Relaxed point defects in RbDy2CuS4 (Cmcm)

Each is one defect in a periodic cell, named by the atoms that it adds and removes. Nearby atoms may have rearranged, and its site needn't be the most stable one. Unless it was free, the lattice is the bulk crystal's, which may come from another functional.

One S vacancy (Cu10Dy20Rb10S39, charge +2), loosely relaxed in r2SCAN+rVV10:
79
Lattice="-9.8674 -6.8003 0 9.8674 -6.8003 0 0 0 13.6556" pbc="T T T"
S 0.001 -13.597 0.011
S -5.919 -6.79 0.012
S -1.949 -6.772 0.034
S 1.954 -6.773 0.034
S 5.919 -6.788 0.011
Dy 0.005 -8.632 0.514
Dy -3.956 -8.608 0.822
Dy 3.956 -8.609 0.823
Dy -1.971 -1.837 0.853
Dy 1.975 -1.836 0.852
S -1.877 -10.252 1.475
S 1.878 -10.255 1.477
S -3.964 -3.55 1.494
S 0.001 -3.559 1.491
S 3.962 -3.55 1.494
Rb 0.003 -12.144 3.412
Cu -2.395 -9.325 3.413
Cu 2.402 -9.329 3.412
Cu -5.942 -9.08 3.412
Cu 5.94 -9.08 3.412
S -7.901 -7.843 3.413
S -3.982 -7.8 3.412
S 3.985 -7.8 3.413
S 7.903 -7.843 3.413
Rb -5.94 -5.371 3.411
Rb -1.932 -5.39 3.412
Rb 1.935 -5.392 3.412
Rb 5.942 -5.371 3.411
Cu 0 -2.283 3.412
S -1.876 -10.253 5.345
S 1.879 -10.254 5.348
S -3.963 -3.554 5.329
S 0.002 -3.564 5.33
S 3.965 -3.552 5.33
Dy -3.953 -8.608 6.004
Dy 3.96 -8.608 6.003
Dy -1.969 -1.842 5.971
Dy 1.974 -1.839 5.972
Dy 0.003 -8.634 6.316
S -0.001 -13.594 6.812
S -5.92 -6.789 6.812
S -1.947 -6.771 6.791
S 1.954 -6.774 6.791
S 5.926 -6.786 6.813
Dy -1.997 -11.824 7.667
Dy 2.003 -11.825 7.667
Dy -3.948 -4.951 7.675
Dy 3.95 -4.95 7.676
Dy 0.003 -4.912 7.692
S -3.918 -10.056 8.305
S 3.924 -10.053 8.305
S -1.984 -3.23 8.32
S 1.99 -3.228 8.318
S 0.004 -10.089 8.399
Cu 0.004 -11.43 10.241
Rb -5.892 -8.257 10.24
Rb 5.895 -8.258 10.241
Rb -2.003 -8.232 10.238
Rb 2.006 -8.232 10.24
S -7.876 -5.784 10.239
S 0.002 -5.76 10.239
S 7.882 -5.784 10.238
S -3.952 -5.741 10.24
S 3.953 -5.742 10.24
Cu -5.925 -4.511 10.241
Cu -1.969 -4.514 10.242
Cu 1.972 -4.511 10.241
Cu 5.93 -4.515 10.241
Rb 0.004 -1.459 10.242
S 0.002 -10.093 12.083
S -3.919 -10.059 12.177
S 3.923 -10.056 12.177
S -1.984 -3.234 12.165
S 1.988 -3.232 12.164
Dy -2 -11.83 12.812
Dy 2.003 -11.828 12.813
Dy -3.95 -4.952 12.805
Dy 3.948 -4.951 12.804
Dy 0.003 -4.916 12.788

One Rb vacancy (Cu10Dy20Rb9S40, charge -1), relaxed in r2SCAN+rVV10:
79
Lattice="-9.8674 -6.8003 0 9.8674 -6.8003 0 0 0 13.6556" pbc="T T T"
Dy -0.001 -8.664 0.865
Dy -3.931 -8.64 0.852
Dy 3.933 -8.639 0.852
Dy -1.958 -1.805 0.866
Dy 1.958 -1.807 0.866
S -1.964 -10.356 1.487
S 1.962 -10.356 1.487
S -0.001 -3.559 1.477
S -3.944 -3.543 1.488
S 3.941 -3.541 1.488
Cu -1.959 -9.091 3.409
Cu 1.961 -9.093 3.409
Cu -5.977 -9.039 3.402
Cu 5.972 -9.044 3.408
S -7.953 -7.793 3.411
S -3.962 -7.837 3.408
S 0 -7.821 3.409
S 3.96 -7.836 3.408
S 7.949 -7.795 3.41
Rb -1.987 -5.352 3.407
Rb 1.987 -5.351 3.407
Rb -5.992 -5.347 3.408
Rb 5.992 -5.346 3.406
Cu -0.002 -2.29 3.41
S -1.963 -10.36 5.328
S 1.962 -10.364 5.328
S -0.001 -3.563 5.336
S -3.944 -3.546 5.324
S 3.939 -3.544 5.323
Dy 0.003 -8.667 5.951
Dy -3.935 -8.645 5.964
Dy 3.932 -8.645 5.964
Dy -1.959 -1.81 5.952
Dy 1.96 -1.81 5.951
S -5.922 -6.804 6.826
S -1.971 -6.805 6.822
S 1.972 -6.799 6.824
S 5.92 -6.805 6.826
S 0.001 -0.041 6.912
Dy -1.962 -11.776 7.648
Dy 1.961 -11.775 7.648
Dy -3.945 -4.971 7.657
Dy -0.002 -4.975 7.663
Dy 3.946 -4.97 7.656
S -3.947 -10.054 8.306
S 3.95 -10.054 8.306
S 0.001 -10.048 8.31
S -1.972 -3.254 8.304
S 1.975 -3.255 8.301
Cu 0.002 -11.315 10.24
Rb -5.926 -8.254 10.235
Rb -1.977 -8.26 10.235
Rb 1.978 -8.26 10.236
Rb 5.926 -8.254 10.236
S -3.945 -5.762 10.233
S 0.001 -5.762 10.234
S 3.946 -5.761 10.232
S -7.889 -5.747 10.235
S 7.89 -5.746 10.234
Cu -5.913 -4.516 10.239
Cu -1.971 -4.515 10.24
Cu 1.974 -4.514 10.239
Cu 5.915 -4.516 10.239
Rb 0.001 -1.447 10.235
S -3.949 -10.055 12.17
S 3.95 -10.054 12.17
S 0.002 -10.049 12.167
S -1.973 -3.257 12.175
S 1.975 -3.256 12.174
Dy -1.963 -11.777 12.824
Dy 1.964 -11.776 12.825
Dy -3.949 -4.977 12.813
Dy 0.001 -4.978 12.808
Dy 3.945 -4.977 12.813
S -5.923 -6.809 13.644
S -1.968 -6.801 13.646
S 1.968 -6.805 13.648
S 5.921 -6.807 13.643
S 0.002 -0.042 13.554

One Dy vacancy (Cu10Dy19Rb10S40, charge -3), relaxed in r2SCAN+rVV10:
79
Lattice="-9.8674 -6.8003 0 9.8674 -6.8003 0 0 0 13.6556" pbc="T T T"
Dy -3.795 -8.635 0.83
Dy 3.793 -8.634 0.829
Dy -2.009 -1.799 0.801
Dy 2.009 -1.801 0.799
S -2.051 -10.421 1.525
S 2.043 -10.416 1.522
S -3.958 -3.506 1.477
S -0.002 -3.515 1.471
S 3.955 -3.506 1.478
Rb -0.002 -12.09 3.333
Rb -1.95 -5.388 3.333
Rb 1.948 -5.387 3.334
Cu -5.931 -9.069 3.415
Cu -1.945 -9.089 3.399
Cu 1.939 -9.088 3.396
Cu 5.922 -9.07 3.416
S -7.905 -7.827 3.412
S -3.944 -7.847 3.428
S 3.939 -7.847 3.428
S 7.9 -7.828 3.412
Rb -5.896 -5.356 3.388
Rb 5.892 -5.357 3.392
Cu -0.004 -2.281 3.415
S -0.002 -7.861 3.459
S -3.936 -3.566 5.335
S -0.003 -3.566 5.335
S 3.931 -3.565 5.335
S -1.995 -10.39 5.353
S 1.989 -10.389 5.352
Dy -0.001 -8.636 5.894
Dy -3.929 -8.646 5.957
Dy 3.928 -8.646 5.957
Dy -1.975 -1.826 5.961
Dy 1.973 -1.826 5.961
S -5.919 -6.814 6.828
S 5.918 -6.814 6.828
S -0.001 -0.015 6.834
S -1.986 -6.806 6.856
S 1.983 -6.806 6.855
Dy -1.962 -11.771 7.715
Dy 1.959 -11.771 7.714
Dy -3.954 -4.982 7.679
Dy -0.002 -4.993 7.677
Dy 3.951 -4.982 7.678
S 0 -10.055 8.32
S -3.95 -10.043 8.314
S 3.95 -10.043 8.314
S -1.972 -3.247 8.302
S 1.972 -3.247 8.302
S -7.883 -5.789 10.243
S -3.951 -5.752 10.23
S 3.95 -5.753 10.229
S 7.881 -5.789 10.243
S 0 -5.743 10.242
Cu -5.936 -4.526 10.239
Cu -1.98 -4.513 10.238
Cu 1.981 -4.514 10.238
Cu 5.936 -4.526 10.238
Cu 0 -11.325 10.258
Rb -5.914 -8.255 10.267
Rb 5.913 -8.256 10.269
Rb -1.948 -8.249 10.3
Rb 1.948 -8.25 10.301
Rb -0.001 -1.455 10.265
S -3.932 -10.022 12.141
S 3.932 -10.024 12.143
S -0.001 -10.079 12.163
S -1.955 -3.259 12.167
S 1.955 -3.258 12.166
Dy -3.964 -4.962 12.834
Dy 3.962 -4.962 12.834
Dy -1.938 -11.686 12.88
Dy 1.934 -11.686 12.881
Dy -0.002 -5.1 12.896
S -5.921 -6.807 13.633
S 5.918 -6.808 13.631
S -2.091 -6.693 13.616
S 2.089 -6.688 13.623
S -0.001 -0.011 13.649

One Dy vacancy (Cu10Dy19Rb10S40, charge -2, atomic moments summing to 0.8 μB), loosely relaxed in r2SCAN+rVV10:
79
Lattice="-9.8674 -6.8003 0 9.8674 -6.8003 0 0 0 13.6556" pbc="T T T"
Dy -3.799 -8.609 0.802
Dy 3.797 -8.61 0.8
Dy -2.004 -1.802 0.797
Dy 2.004 -1.805 0.796
S -2.041 -10.413 1.517
S 2.034 -10.406 1.516
S -3.979 -3.494 1.47
S -0.002 -3.514 1.469
S 3.975 -3.496 1.472
Rb -0.001 -12.113 3.345
Rb -1.951 -5.368 3.328
Rb 1.945 -5.37 3.328
Cu -5.911 -9.065 3.411
Cu -1.933 -9.095 3.356
Cu 1.93 -9.088 3.353
Cu 5.904 -9.065 3.41
S -3.917 -7.851 3.428
S -7.893 -7.84 3.413
S 3.916 -7.847 3.426
S 7.888 -7.84 3.415
Rb -5.891 -5.365 3.394
Rb 5.883 -5.368 3.396
Cu -0.004 -2.278 3.413
S -0.001 -7.879 3.476
S -1.991 -10.377 5.346
S 1.985 -10.376 5.346
S -3.943 -3.56 5.332
S -0.003 -3.567 5.333
S 3.936 -3.561 5.333
Dy -3.936 -8.643 5.98
Dy 0 -8.642 5.965
Dy 3.934 -8.642 5.981
Dy -1.971 -1.832 5.971
Dy 1.969 -1.831 5.97
S -5.92 -6.811 6.819
S 5.918 -6.813 6.819
S -0.003 -0.007 6.829
S -1.98 -6.809 6.852
S 1.975 -6.806 6.851
Dy -1.966 -11.779 7.707
Dy 1.961 -11.781 7.706
Dy -3.956 -4.977 7.678
Dy -0.003 -4.976 7.681
Dy 3.952 -4.977 7.678
S 0 -10.072 8.337
S -3.939 -10.043 8.317
S 3.938 -10.043 8.316
S -1.977 -3.245 8.306
S 1.975 -3.245 8.305
S -7.882 -5.795 10.239
S 7.885 -5.791 10.24
S -3.957 -5.746 10.226
S 0 -5.736 10.238
S 3.956 -5.746 10.227
Cu -5.94 -4.526 10.24
Cu -1.982 -4.514 10.24
Cu 1.983 -4.514 10.239
Cu 5.942 -4.528 10.241
Cu 0.006 -11.337 10.29
Rb -5.906 -8.257 10.263
Rb 5.906 -8.256 10.263
Rb -1.941 -8.239 10.307
Rb 1.94 -8.239 10.308
Rb -0.002 -1.458 10.258
S -3.925 -10.027 12.147
S 3.925 -10.028 12.147
S 0 -10.084 12.186
S -1.957 -3.255 12.167
S 1.956 -3.253 12.165
Dy -3.956 -4.972 12.832
Dy 3.952 -4.968 12.832
Dy -1.932 -11.707 12.866
Dy 1.93 -11.705 12.867
Dy 0 -5.1 12.89
S -5.933 -6.806 13.64
S 5.925 -6.806 13.64
S -2.075 -6.7 13.629
S 2.075 -6.696 13.638
S 0.001 -0.015 13.651

One interstitial S atom (Cu10Dy20Rb10S41, charge -2), loosely relaxed in r2SCAN+rVV10:
81
Lattice="-9.8674 -6.8003 0 9.8674 -6.8003 0 0 0 13.6556" pbc="T T T"
S 0.031 -13.56 0.014
S -1.996 -6.758 0.006
Dy -0.018 -8.647 0.779
Dy -3.93 -8.534 0.837
Dy 3.94 -8.52 0.849
Dy -1.957 -1.842 0.778
Dy 1.96 -1.745 0.839
S 3.925 -6.09 1.442
S -2.038 -10.357 1.485
S 1.954 -10.34 1.475
S 0.058 -3.555 1.485
S -3.934 -3.536 1.473
S 3.952 -3.191 1.482
Rb -0.052 -12.124 3.38
Cu 1.892 -9.154 3.448
Cu 5.991 -9.153 3.448
Cu -1.993 -9.074 3.409
S -0.011 -7.857 3.402
S 7.898 -7.858 3.402
Rb -5.923 -5.282 3.401
Rb -1.927 -5.32 3.378
Cu 0.014 -2.274 3.41
Cu -5.922 -8.945 3.493
S -7.928 -7.757 3.453
S -3.916 -7.755 3.454
S 3.942 -8.118 3.606
Rb 1.955 -5.37 3.602
Rb 5.929 -5.369 3.585
S 1.924 -10.416 5.393
S -1.976 -10.322 5.354
S -3.906 -3.615 5.395
S -0.005 -3.52 5.356
S 3.944 -3.507 5.364
Dy -3.946 -8.598 5.983
Dy 0.012 -8.63 5.973
Dy -1.989 -1.829 5.973
Dy 1.971 -1.797 5.982
Dy 3.944 -8.689 6.068
S -1.958 -6.798 6.839
S 9.849 -6.796 6.839
S -5.923 -6.794 6.858
S 1.975 -6.797 6.854
S 5.913 -6.799 6.851
Dy -1.981 -11.756 7.677
Dy 1.953 -11.792 7.709
Dy -3.93 -4.992 7.709
Dy -0.001 -4.954 7.677
Dy 3.946 -4.948 7.708
S -3.941 -10.023 8.319
S -0.004 -10.043 8.319
S -1.973 -3.24 8.32
S 1.967 -3.223 8.317
S 3.947 -10.114 8.368
Cu 0.017 -11.352 10.219
Rb 1.968 -8.253 10.193
Rb 5.922 -8.254 10.198
S 7.896 -5.75 10.191
S -0.006 -5.746 10.191
S 3.946 -5.744 10.236
Cu -1.993 -4.548 10.221
Cu 1.971 -4.508 10.237
Cu 5.923 -4.508 10.238
Rb -5.921 -8.277 10.276
Rb -1.95 -8.258 10.272
S -7.903 -5.813 10.255
S -3.941 -5.813 10.255
Cu -5.922 -4.587 10.276
Rb -0.028 -1.459 10.271
S -0.019 -10.092 12.136
S 3.947 -10.045 12.146
S -1.96 -3.291 12.14
S -3.936 -10.045 12.179
S 1.961 -3.243 12.176
Dy -1.992 -11.819 12.799
Dy 1.973 -11.741 12.818
Dy 0.018 -5.015 12.799
Dy -3.955 -4.948 12.822
Dy 3.943 -4.963 12.89
S 1.671 -7.04 13.192
S 6.207 -7.032 13.202
S -5.929 -6.716 13.63

One interstitial S atom (Cu10Dy20Rb10S41, charge -1, atomic moments summing to 0.7 μB), relaxed in r2SCAN+rVV10:
81
Lattice="-9.8674 -6.8003 0 9.8674 -6.8003 0 0 0 13.6556" pbc="T T T"
S -9.838 -6.803 0.015
S -5.907 -6.774 0.023
S -1.949 -6.765 0.079
Dy -0.024 -8.688 0.84
Dy 3.787 -8.474 0.754
Dy -1.974 -1.836 0.847
Dy -3.912 -8.559 0.87
Dy 1.995 -1.808 0.887
S 2.407 -6.07 0.967
S -2.001 -10.374 1.497
S 1.972 -10.358 1.487
S -4.011 -3.457 1.463
S 0.019 -3.503 1.545
S 4.017 -3.401 1.54
Rb 0 -12.132 3.414
Cu -1.976 -9.091 3.423
Cu 1.971 -9.088 3.418
Cu 5.962 -9.069 3.44
S -0.001 -7.85 3.419
S 3.958 -7.882 3.445
S 7.907 -7.81 3.43
Rb 5.867 -5.352 3.391
Rb -5.892 -5.302 3.39
Rb -1.943 -5.303 3.387
Cu -5.888 -8.985 3.479
S -7.868 -7.773 3.463
S -3.896 -7.778 3.46
Cu 0.041 -2.225 3.461
Rb 1.962 -5.325 3.819
S -1.977 -10.358 5.346
S 1.985 -10.364 5.348
S -3.909 -3.567 5.352
S -0.009 -3.488 5.397
S 3.994 -3.494 5.391
Dy -3.906 -8.599 6.01
Dy 0.014 -8.645 5.973
Dy 3.975 -8.648 5.962
Dy -1.979 -1.804 5.991
Dy 1.995 -1.795 6.016
S -9.857 -6.792 6.841
S 1.994 -6.792 6.849
S 5.915 -6.792 6.841
S -5.89 -6.797 6.854
S -1.922 -6.797 6.853
Dy -1.972 -11.785 7.683
Dy 2.001 -11.791 7.678
Dy -3.899 -4.982 7.697
Dy 0.012 -4.937 7.728
Dy 3.978 -4.943 7.718
S -0.002 -10.093 8.302
S 4.003 -10.091 8.292
S -3.903 -10.03 8.347
S -1.969 -3.215 8.333
S 2.005 -3.228 8.346
Rb 2.024 -8.262 9.883
Cu 0.019 -11.408 10.207
S -7.854 -5.799 10.231
S 7.887 -5.804 10.231
S 0.022 -5.712 10.247
Cu -5.893 -4.539 10.236
Cu -1.968 -4.507 10.249
Rb 5.935 -8.279 10.302
Rb -5.876 -8.25 10.275
Rb -1.883 -8.234 10.295
S -3.907 -5.772 10.262
S 3.981 -5.747 10.27
Cu 2.007 -4.516 10.271
Cu 5.956 -4.508 10.263
Rb 0.018 -1.472 10.297
S -0.026 -10.181 12.143
S 3.975 -10.07 12.153
S -3.88 -10.011 12.184
S -1.867 -3.321 12.227
S 2.014 -3.228 12.196
S 1.578 -7.504 12.729
Dy -1.967 -11.821 12.815
Dy 1.999 -11.77 12.802
Dy -3.902 -4.945 12.845
Dy 4.013 -4.899 12.848
Dy 0.198 -5.101 12.937
S 5.946 -6.816 13.616

One interstitial Rb atom (Cu10Dy20Rb11S40, charge +1), loosely relaxed in r2SCAN+rVV10:
81
Lattice="-9.8674 -6.8003 0 9.8674 -6.8003 0 0 0 13.6556" pbc="T T T"
S -0.06 -13.554 0.011
S 1.982 -6.755 0.009
Dy 3.921 -8.658 0.789
Dy 0.015 -8.557 0.836
Dy -3.972 -8.548 0.83
Dy -2.002 -1.855 0.789
Dy 1.9 -1.753 0.832
S -1.937 -10.253 1.431
S 3.849 -3.435 1.422
S 1.953 -10.314 1.488
S -3.975 -3.536 1.489
S -0.036 -3.516 1.484
Rb 5.866 -5.563 2.019
Rb -0.011 -12.097 3.411
Cu -5.946 -9.072 3.411
Cu -1.989 -9.07 3.413
Cu 1.973 -9.029 3.413
Cu 5.887 -9.028 3.411
S -7.935 -7.815 3.412
S -3.97 -7.831 3.414
S -0.014 -7.805 3.413
S 3.942 -7.774 3.416
S 7.84 -7.78 3.411
Rb -5.946 -5.335 3.41
Rb -2.005 -5.331 3.408
Rb 1.945 -5.291 3.405
Cu -0.064 -2.232 3.411
Rb 5.93 -5.571 4.804
S 1.958 -10.318 5.336
S -3.974 -3.542 5.33
S -0.03 -3.524 5.333
S -1.924 -10.247 5.398
S 3.866 -3.46 5.387
Dy 3.925 -8.658 6.036
Dy -3.965 -8.557 5.994
Dy 0.023 -8.557 5.991
Dy -1.995 -1.868 6.035
Dy 1.913 -1.763 5.986
S -5.948 -6.772 6.827
S -1.987 -6.769 6.829
S 1.982 -6.754 6.817
S 9.806 -6.758 6.81
S 5.895 -7.016 7.3
Dy 1.95 -11.762 7.674
Dy -3.969 -4.968 7.675
Dy -0.026 -4.957 7.676
Dy -1.934 -11.731 7.765
Dy 3.873 -4.937 7.753
S -3.966 -10.058 8.304
S 3.915 -10.073 8.329
S 0.012 -10.011 8.337
S -1.987 -3.265 8.331
S 1.924 -3.212 8.327
Cu -0.005 -11.309 10.243
Rb 5.896 -8.308 10.241
Rb -5.937 -8.239 10.237
Rb -2.003 -8.236 10.24
Rb 1.977 -8.236 10.24
S -7.929 -5.781 10.24
S -3.974 -5.764 10.239
S -0.014 -5.767 10.238
S 3.915 -5.753 10.237
S 7.886 -5.761 10.241
Cu -5.958 -4.554 10.241
Cu -1.992 -4.546 10.241
Cu 1.94 -4.501 10.236
Cu 5.906 -4.504 10.241
Rb -0.047 -1.444 10.235
S 0.005 -10.011 12.148
S 1.917 -3.209 12.145
S -3.971 -10.06 12.179
S 3.912 -10.071 12.15
S -1.988 -3.268 12.153
Dy -1.941 -11.735 12.721
Dy 3.861 -4.932 12.715
Dy 1.947 -11.758 12.803
Dy -3.975 -4.968 12.802
Dy -0.024 -4.958 12.803
S 5.893 -7.013 13.183
S -1.99 -6.766 13.649
S -5.956 -6.767 13.653

One interstitial Dy atom (Cu10Dy21Rb10S40, charge +3), loosely relaxed in r2SCAN+rVV10:
81
Lattice="-9.8674 -6.8003 0 9.8674 -6.8003 0 0 0 13.6556" pbc="T T T"
S 5.789 -6.792 0.038
S 2.107 -6.784 0.052
Dy 3.941 -9.075 0.749
Dy -3.887 -8.556 0.829
Dy 1.909 -1.759 0.829
Dy -0.041 -8.703 0.873
Dy -1.94 -1.9 0.871
S 3.944 -3.502 1.449
S 1.916 -10.473 1.502
S -2.017 -10.388 1.503
S -3.899 -3.671 1.502
S 0.033 -3.587 1.502
Dy 3.957 -6.038 1.718
Cu -1.968 -9.089 3.411
Cu 1.939 -9.117 3.378
Cu 5.951 -9.112 3.376
Cu -5.926 -9.03 3.402
S -7.909 -7.854 3.388
S -3.94 -7.855 3.388
S 0.004 -7.867 3.397
S 3.944 -7.898 3.42
S 7.885 -7.863 3.396
Cu -0.013 -2.286 3.41
Rb -0.002 -12.167 3.48
Rb -5.924 -5.385 3.487
Rb -1.98 -5.37 3.479
Rb 1.726 -5.313 3.795
Rb 6.166 -5.313 3.807
S 1.997 -10.312 5.34
S -3.978 -3.511 5.337
S 3.944 -3.524 5.29
S -1.919 -10.269 5.395
S -0.062 -3.471 5.392
Dy -3.935 -8.577 5.997
Dy 0.034 -8.595 6.024
Dy -2.012 -1.794 6.023
Dy 1.958 -1.781 5.996
Dy 3.945 -8.645 6.116
S -0.016 -13.572 6.802
S -5.925 -6.779 6.799
S -1.959 -6.769 6.804
S 1.98 -6.767 6.834
S 5.908 -6.767 6.836
Dy 1.963 -11.772 7.647
Dy -3.943 -4.972 7.646
Dy 3.942 -4.905 7.595
Dy -1.952 -11.741 7.698
Dy -0.025 -4.938 7.697
S 3.945 -10.06 8.348
S -3.945 -10.027 8.29
S 0.025 -10.038 8.326
S -2.001 -3.238 8.325
S 1.968 -3.224 8.29
S 3.944 -5.769 10.117
Cu -0.005 -11.313 10.244
Rb 1.973 -8.253 10.23
Rb 5.918 -8.255 10.229
Rb -5.923 -8.223 10.161
Rb -1.937 -8.24 10.193
S -7.92 -5.789 10.205
S -3.926 -5.787 10.205
Cu -5.923 -4.605 10.205
Cu -1.971 -4.512 10.243
Cu 1.953 -4.495 10.193
Cu 5.937 -4.496 10.194
Rb -0.043 -1.441 10.194
S 0.006 -5.751 10.255
S 7.884 -5.753 10.256
S 3.945 -10.145 12.093
S -3.899 -9.986 12.118
S 1.921 -3.183 12.116
S 0.02 -10.055 12.174
S -1.997 -3.256 12.173
Dy 3.942 -4.766 12.439
Dy 1.937 -11.87 12.747
Dy -3.917 -5.069 12.748
Dy -1.946 -11.735 12.787
Dy -0.032 -4.931 12.786
S -5.925 -6.84 13.631
S -1.917 -6.825 13.638
S 9.81 -6.823 13.645

One interstitial Dy atom (Cu10Dy21Rb10S40, charge +2, atomic moments summing to 0.8 μB), loosely relaxed in r2SCAN+rVV10:
81
Lattice="-9.8674 -6.8003 0 9.8674 -6.8003 0 0 0 13.6556" pbc="T T T"
S 2.058 -6.789 0.022
S 5.833 -6.81 0.022
Dy 3.959 -9.012 0.731
Dy -3.918 -8.598 0.832
Dy 1.935 -1.795 0.831
Dy -0.015 -8.674 0.855
Dy -1.961 -1.869 0.852
S 1.918 -10.465 1.501
S -1.994 -10.383 1.501
S -3.888 -3.675 1.505
S 0.013 -3.584 1.501
S 3.942 -3.522 1.461
Dy 3.948 -6.097 1.715
Cu -1.96 -9.082 3.409
Cu 1.94 -9.11 3.377
Cu 5.954 -9.112 3.376
Cu -5.928 -9.013 3.397
S 0.01 -7.852 3.4
S -7.915 -7.842 3.392
S -3.935 -7.846 3.391
S 7.88 -7.848 3.398
Cu -0.021 -2.279 3.408
Rb -0.002 -12.161 3.467
S 3.948 -7.906 3.469
Rb -5.923 -5.375 3.468
Rb -1.975 -5.366 3.47
Rb 1.74 -5.288 3.769
Rb 6.148 -5.287 3.775
S 1.99 -10.315 5.345
S -3.97 -3.516 5.344
S 3.942 -3.51 5.294
S -1.922 -10.275 5.391
S -0.058 -3.475 5.388
Dy -3.935 -8.576 5.984
Dy 0.029 -8.59 6.015
Dy -2.007 -1.79 6.012
Dy 1.956 -1.776 5.983
Dy 3.946 -8.641 6.109
S -0.013 -13.566 6.806
S -5.923 -6.782 6.803
S -1.967 -6.766 6.806
S 1.977 -6.767 6.83
S 5.913 -6.766 6.831
Dy 3.943 -4.911 7.599
Dy 1.966 -11.772 7.658
Dy -1.956 -11.744 7.698
Dy -3.946 -4.971 7.658
Dy -0.023 -4.943 7.696
S 3.945 -10.059 8.347
S -3.944 -10.02 8.286
S 0.024 -10.037 8.328
S -2 -3.237 8.326
S 1.967 -3.219 8.286
S 3.944 -5.76 10.127
Cu -0.01 -11.32 10.243
Rb -5.923 -8.226 10.173
Rb -1.931 -8.244 10.203
S -7.924 -5.797 10.208
S -3.923 -5.794 10.207
S 0.009 -5.755 10.248
S 7.878 -5.756 10.249
Cu -5.924 -4.615 10.196
Cu -1.967 -4.518 10.243
Cu 1.952 -4.494 10.19
Cu 5.937 -4.493 10.192
Rb -0.049 -1.443 10.2
Rb 1.98 -8.256 10.26
Rb 5.909 -8.257 10.259
S 3.945 -10.158 12.084
S -3.889 -9.986 12.112
S 1.908 -3.182 12.108
S 0.016 -10.073 12.178
S -1.993 -3.269 12.177
Dy 3.939 -4.758 12.481
Dy 1.956 -11.86 12.768
Dy -1.961 -11.758 12.804
Dy -3.936 -5.058 12.767
Dy -0.023 -4.957 12.804
S -5.919 -6.846 13.625
S -1.95 -6.832 13.635
S -0.028 -0.027 13.64

One interstitial Cu atom (Cu11Dy20Rb10S40, charge +1), loosely relaxed in r2SCAN+rVV10:
81
Lattice="-9.8674 -6.8003 0 9.8674 -6.8003 0 0 0 13.6556" pbc="T T T"
S 2.052 -6.772 0.084
S 5.837 -6.775 0.082
Dy 3.944 -8.814 0.769
Dy -3.936 -8.672 0.862
Dy -0.005 -8.658 0.86
Dy -1.971 -1.857 0.861
Dy 1.959 -1.876 0.863
S -1.969 -10.386 1.501
S 1.957 -10.4 1.495
Cu 3.946 -6.095 1.502
S 3.943 -3.721 1.531
S -3.939 -3.601 1.494
S -0.01 -3.587 1.503
S 3.946 -7.695 3.29
Rb 0.019 -12.163 3.446
Cu -5.926 -9.099 3.377
Cu -1.966 -9.094 3.414
Cu 2.012 -9.017 3.371
Cu 5.883 -9.017 3.371
S -7.898 -7.869 3.402
S -3.949 -7.873 3.403
S -0.005 -7.847 3.401
S 7.895 -7.845 3.403
Rb -5.924 -5.382 3.427
Rb -2 -5.365 3.445
Cu -0.012 -2.292 3.414
Rb 1.833 -5.311 3.634
Rb 6.057 -5.308 3.636
S 1.997 -10.292 5.299
S -3.978 -3.492 5.299
S 3.942 -3.507 5.338
S -1.935 -10.303 5.381
S -0.044 -3.502 5.379
Dy -3.937 -8.601 5.999
Dy 0.017 -8.596 5.992
Dy 3.944 -8.581 5.966
Dy -1.993 -1.796 5.992
Dy 1.959 -1.799 5.997
S -0.005 -13.571 6.808
S -5.923 -6.769 6.804
S -1.972 -6.774 6.807
S 1.968 -6.766 6.825
S 5.92 -6.77 6.823
Dy 1.967 -11.744 7.644
Dy -3.945 -4.944 7.644
Dy 3.946 -4.936 7.641
Dy -1.962 -11.752 7.691
Dy -0.022 -4.95 7.691
S -3.942 -10.036 8.319
S 0.011 -10.031 8.318
S 3.946 -10.022 8.286
S -1.988 -3.229 8.317
S 1.966 -3.236 8.318
Cu -0.005 -11.314 10.24
Rb 1.973 -8.256 10.243
Rb 5.919 -8.258 10.242
Rb -5.921 -8.241 10.226
Rb -1.964 -8.249 10.238
S -7.907 -5.765 10.206
S -3.939 -5.762 10.205
S 3.945 -5.773 10.178
Cu -5.924 -4.555 10.184
Cu -1.972 -4.511 10.241
Cu 1.969 -4.512 10.235
Cu 5.922 -4.514 10.235
Rb -0.018 -1.449 10.236
S 0.001 -5.756 10.255
S 7.886 -5.758 10.255
S 3.946 -10.132 12.123
S 0.01 -10.073 12.182
S -3.928 -10.041 12.163
S -1.986 -3.272 12.184
S 1.95 -3.238 12.161
Dy 3.942 -4.915 12.639
Dy -1.968 -11.781 12.821
Dy 1.95 -11.842 12.794
Dy -3.93 -5.047 12.795
Dy -0.012 -4.978 12.821
S -5.93 -6.872 13.65
S -1.954 -6.844 13.651
S -0.017 -0.044 13.653
